Relaxed surfaces of ZrMo2O8 (P-3m1)

Miller indices refer to the conventional cell with roughly a = 5.9 Å, c = 5.9 Å. A slab's termination, or an adsorbate's site, needn't be the most stable one. Unless it was free, the lattice is the bulk crystal's, which may come from another functional.

A (0001) slab (6 Mo, 24 O and 3 Zr atoms), relaxed in r2SCAN+rVV10 with the first 13 atoms held:
33
Lattice="5.9123 0 0 -2.9562 5.1202 0 0 0 33.9423" pbc="T T F"
O 2.956 1.707 13.487
O 0 3.413 14.468
Mo 2.956 1.707 15.199
O 1.485 0.857 15.786
O 4.427 0.857 15.786
O 2.956 3.405 15.786
Zr 0 0 16.971
O 0 1.715 18.156
O -1.471 4.263 18.156
O 1.471 4.263 18.156
Mo 0 3.413 18.743
O 2.956 1.707 19.474
O 0 3.413 20.455
O 2.956 1.707 7.581
Mo 2.956 1.707 9.258
O 1.482 0.856 9.836
O 4.43 0.856 9.836
O 2.956 3.408 9.836
Zr 0 0 11.01
O 0 1.724 12.183
O -1.463 4.258 12.183
O 1.463 4.258 12.183
Mo 0 3.413 12.769
Mo 2.956 1.707 21.173
O 1.493 0.862 21.759
O 4.419 0.862 21.759
O 2.956 3.396 21.759
Zr 0 0 22.932
O 0 1.712 24.106
O -1.474 4.264 24.106
O 1.474 4.264 24.106
Mo 0 3.413 24.684
O 0 3.413 26.362
